Relaxed structures: Fm-3m Mg2Ge(111) on Pnma Sb2Se3(100)

5 cells of Mg2Ge(111) on 2 of Sb2Se3(100), with [1-21] along [010]; the film is strained by +3.8% and +2.8% in the plane and −1.3% along its normal. The learned potential PET-MAD placed the film on the substrate, for up to three pairs of terminations. DFT then relaxed up to 6 Å on each side of the interface, with the rest of the substrate held and the rest of the film rigid, and the same atoms of each slab alone.

The interface (35 Ge, 70 Mg, 32 Sb and 48 Se atoms), relaxed in r2SCAN+rVV10:
185
Lattice="-7.983 0 0 -3.9915 -11.6356 0 0 0 61.44" pbc="T T F"
Se -10.981 -9.415 6.56
Se -6.989 -9.415 6.56
Sb -8.989 -11.11 7.432
Sb -4.997 -11.11 7.432
Se -8.986 -6.355 7.378
Se -4.995 -6.355 7.378
Sb -6.991 -7.593 8.622
Sb -3 -7.593 8.622
Se -6.986 -1.552 8.556
Se -2.994 -1.552 8.556
Sb -8.986 -3.757 9.539
Sb -4.995 -3.757 9.539
Se -8.983 -10.143 9.81
Se -4.991 -10.143 9.81
Se -6.989 -5.22 10.642
Se -2.998 -5.22 10.642
Sb -6.99 -0.424 10.885
Sb -2.999 -0.424 10.885
Se -4.989 -2.251 11.71
Se -0.998 -2.251 11.71
Se -6.985 -8.068 12.664
Se -2.994 -8.068 12.664
Sb -8.981 -6.258 13.444
Sb -4.989 -6.258 13.444
Se -8.981 -11.002 13.656
Se -4.989 -11.002 13.656
Se -6.985 -4.331 14.545
Se -2.994 -4.331 14.545
Sb -10.977 -9.64 14.826
Sb -6.985 -9.64 14.826
Sb -4.989 -1.996 15.545
Sb -0.998 -1.996 15.545
Se -8.981 -7.304 15.825
Se -4.989 -7.304 15.825
Se -6.985 -0.633 16.715
Se -2.994 -0.633 16.715
Sb -6.985 -5.378 16.927
Sb -2.994 -5.378 16.927
Se -8.981 -3.567 17.706
Se -4.989 -3.567 17.706
Se -10.977 -9.385 18.661
Se -6.985 -9.385 18.661
Sb -8.981 -11.196 19.44
Sb -4.989 -11.196 19.44
Se -8.981 -6.451 19.652
Se -4.989 -6.451 19.652
Se -6.985 -1.487 20.542
Se -2.994 -1.487 20.542
Sb -6.985 -7.814 20.822
Sb -2.994 -7.814 20.822
Sb -8.981 -3.822 21.541
Sb -4.989 -3.822 21.541
Se -8.981 -10.149 21.822
Se -4.989 -10.149 21.822
Se -6.985 -5.184 22.711
Se -2.994 -5.184 22.711
Sb -6.985 -0.44 22.924
Sb -2.994 -0.44 22.924
Se -4.989 -2.251 23.703
Se -0.998 -2.251 23.703
Se -6.883 -8.039 24.63
Se -2.869 -8.048 24.631
Sb -4.828 -6.407 25.328
Se -8.91 -10.928 25.623
Sb -8.784 -5.96 25.575
Se -4.912 -10.983 25.667
Se -2.899 -4.388 26.493
Se -6.949 -4.131 26.623
Sb -6.877 -9.612 26.792
Sb -10.942 -9.513 26.834
Sb -8.677 -2.264 27.307
Sb -4.802 -1.477 27.478
Se -8.868 -7.331 27.825
Se -4.938 -7.34 27.819
Se -6.96 -0.676 28.667
Sb -2.946 -5.708 28.766
Se -3.097 -0.227 28.95
Se -4.773 -3.534 29.567
Sb -6.884 -5.035 29.708
Se -8.98 -3.443 29.703
Mg -7.99 -11.465 31.427
Mg -8.088 -1.932 31.672
Mg -4.066 -9.094 31.756
Mg -8.089 -6.846 31.936
Mg -3.994 -4.272 31.922
Ge -6.707 -9.09 32.446
Ge -2.745 -6.731 32.396
Ge -10.704 -11.357 32.459
Ge -6.745 -4.427 32.537
Ge -2.713 -2.012 32.668
Mg -9.352 -9.19 33.405
Mg -5.366 -6.765 33.407
Mg -5.352 -1.918 33.441
Mg -5.444 -11.384 33.47
Mg -9.368 -4.318 33.458
Mg -10.749 -11.361 35.246
Mg -6.719 -9.04 35.237
Mg -2.704 -6.739 35.217
Mg -6.718 -4.421 35.329
Mg -2.731 -2.046 35.323
Ge -5.393 -11.35 36.203
Ge -9.382 -9.046 36.157
Ge -5.376 -6.717 36.155
Ge -9.377 -4.412 36.179
Ge -5.425 -2.082 36.168
Mg -8.057 -11.374 37.071
Mg -4.065 -9.047 37.071
Mg -8.057 -6.72 37.071
Mg -4.065 -4.393 37.071
Mg -8.057 -2.066 37.071
Mg -5.394 -11.373 38.901
Mg -9.385 -9.046 38.901
Mg -5.394 -6.719 38.901
Mg -9.385 -4.392 38.901
Mg -5.394 -2.065 38.901
Ge -8.055 -11.374 39.793
Ge -4.064 -9.047 39.793
Ge -8.055 -6.72 39.793
Ge -4.064 -4.392 39.793
Ge -8.055 -2.065 39.793
Mg -10.718 -11.374 40.684
Mg -6.726 -9.047 40.684
Mg -2.735 -6.72 40.684
Mg -6.726 -4.393 40.684
Mg -2.735 -2.066 40.684
Mg -8.055 -11.373 42.514
Mg -4.063 -9.046 42.514
Mg -8.055 -6.719 42.514
Mg -4.063 -4.392 42.514
Mg -8.055 -2.065 42.514
Ge -10.716 -11.374 43.406
Ge -6.725 -9.047 43.406
Ge -2.733 -6.72 43.406
Ge -6.725 -4.392 43.406
Ge -2.733 -2.065 43.406
Mg -5.396 -11.374 44.297
Mg -9.387 -9.047 44.297
Mg -5.396 -6.72 44.297
Mg -9.387 -4.393 44.297
Mg -5.396 -2.066 44.297
Mg -10.716 -11.373 46.127
Mg -6.724 -9.046 46.127
Mg -2.733 -6.719 46.127
Mg -6.724 -4.392 46.127
Mg -2.733 -2.065 46.127
Ge -5.394 -11.374 47.019
Ge -9.386 -9.047 47.019
Ge -5.394 -6.72 47.019
Ge -9.386 -4.392 47.019
Ge -5.394 -2.065 47.019
Mg -8.057 -11.374 47.91
Mg -4.065 -9.047 47.91
Mg -8.057 -6.72 47.91
Mg -4.065 -4.393 47.91
Mg -8.057 -2.066 47.91
Mg -5.394 -11.373 49.74
Mg -9.385 -9.046 49.74
Mg -5.394 -6.719 49.74
Mg -9.385 -4.392 49.74
Mg -5.394 -2.065 49.74
Ge -8.056 -11.374 50.615
Ge -4.064 -9.047 50.615
Ge -8.056 -6.72 50.615
Ge -4.064 -4.393 50.615
Ge -8.056 -2.065 50.615
Mg -10.715 -11.375 51.538
Mg -6.723 -9.048 51.538
Mg -2.732 -6.721 51.538
Mg -6.723 -4.394 51.538
Mg -2.732 -2.067 51.538
Mg -8.049 -11.373 53.329
Mg -4.057 -9.046 53.329
Mg -8.049 -6.719 53.329
Mg -4.057 -4.392 53.329
Mg -8.049 -2.065 53.329
Ge -10.709 -11.377 54.311
Ge -6.718 -9.05 54.311
Ge -2.726 -6.723 54.311
Ge -6.718 -4.396 54.311
Ge -2.726 -2.068 54.311
Mg -5.386 -11.374 54.93
Mg -9.377 -9.047 54.93
Mg -5.386 -6.719 54.93
Mg -9.377 -4.392 54.93
Mg -5.386 -2.065 54.93

The strained slab of Fm-3m Mg2Ge(111) alone (35 Ge and 70 Mg atoms), relaxed in r2SCAN+rVV10:
105
Lattice="-7.983 0 0 -3.9915 -11.6356 0 0 0 38.4" pbc="T T F"
Mg -8.052 -11.373 7.672
Mg -4.06 -9.046 7.672
Mg -8.053 -6.718 7.675
Mg -4.061 -4.386 7.674
Mg -8.052 -2.06 7.673
Ge -10.709 -11.373 8.305
Ge -6.72 -9.046 8.304
Ge -2.731 -6.718 8.303
Ge -6.722 -4.39 8.304
Ge -2.727 -2.063 8.306
Mg -5.383 -11.37 9.282
Mg -9.376 -9.044 9.282
Mg -5.384 -6.717 9.283
Mg -9.376 -4.389 9.282
Mg -5.383 -2.062 9.283
Mg -10.697 -11.367 11.074
Mg -6.707 -9.039 11.073
Mg -2.717 -6.713 11.072
Mg -6.707 -4.385 11.072
Mg -2.715 -2.058 11.074
Ge -5.376 -11.365 11.994
Ge -9.367 -9.039 11.994
Ge -5.376 -6.712 11.994
Ge -9.367 -4.385 11.994
Ge -5.376 -2.057 11.994
Mg -8.038 -11.366 12.868
Mg -4.046 -9.039 12.868
Mg -8.038 -6.712 12.868
Mg -4.046 -4.385 12.868
Mg -8.038 -2.058 12.868
Mg -5.375 -11.365 14.699
Mg -9.366 -9.038 14.699
Mg -5.375 -6.711 14.699
Mg -9.366 -4.384 14.699
Mg -5.375 -2.057 14.699
Ge -8.036 -11.366 15.591
Ge -4.045 -9.039 15.591
Ge -8.036 -6.712 15.591
Ge -4.045 -4.385 15.591
Ge -8.036 -2.057 15.591
Mg -10.699 -11.366 16.481
Mg -6.707 -9.039 16.481
Mg -2.716 -6.712 16.481
Mg -6.707 -4.385 16.481
Mg -2.716 -2.058 16.481
Mg -8.036 -11.365 18.312
Mg -4.044 -9.038 18.312
Mg -8.036 -6.711 18.312
Mg -4.044 -4.384 18.312
Mg -8.036 -2.057 18.312
Ge -10.697 -11.366 19.204
Ge -6.706 -9.039 19.204
Ge -2.714 -6.712 19.204
Ge -6.706 -4.385 19.204
Ge -2.714 -2.057 19.204
Mg -5.377 -11.366 20.094
Mg -9.368 -9.039 20.094
Mg -5.377 -6.712 20.094
Mg -9.368 -4.385 20.094
Mg -5.377 -2.058 20.094
Mg -10.697 -11.365 21.925
Mg -6.705 -9.038 21.925
Mg -2.714 -6.711 21.925
Mg -6.705 -4.384 21.925
Mg -2.714 -2.057 21.925
Ge -5.375 -11.366 22.817
Ge -9.367 -9.039 22.817
Ge -5.375 -6.712 22.817
Ge -9.367 -4.385 22.817
Ge -5.375 -2.057 22.817
Mg -8.038 -11.366 23.707
Mg -4.046 -9.039 23.707
Mg -8.038 -6.712 23.707
Mg -4.046 -4.385 23.707
Mg -8.038 -2.058 23.707
Mg -5.375 -11.365 25.538
Mg -9.366 -9.038 25.538
Mg -5.375 -6.711 25.538
Mg -9.366 -4.384 25.538
Mg -5.375 -2.057 25.538
Ge -8.037 -11.366 26.413
Ge -4.045 -9.039 26.413
Ge -8.037 -6.712 26.413
Ge -4.045 -4.385 26.413
Ge -8.037 -2.058 26.413
Mg -10.696 -11.367 27.336
Mg -6.704 -9.04 27.336
Mg -2.713 -6.713 27.336
Mg -6.704 -4.386 27.336
Mg -2.713 -2.059 27.336
Mg -8.03 -11.366 29.127
Mg -4.038 -9.039 29.127
Mg -8.03 -6.711 29.127
Mg -4.038 -4.384 29.127
Mg -8.03 -2.057 29.127
Ge -10.69 -11.369 30.109
Ge -6.699 -9.042 30.109
Ge -2.707 -6.715 30.109
Ge -6.699 -4.388 30.109
Ge -2.707 -2.061 30.109
Mg -5.367 -11.366 30.728
Mg -9.358 -9.039 30.728
Mg -5.367 -6.712 30.728
Mg -9.358 -4.384 30.728
Mg -5.367 -2.057 30.728
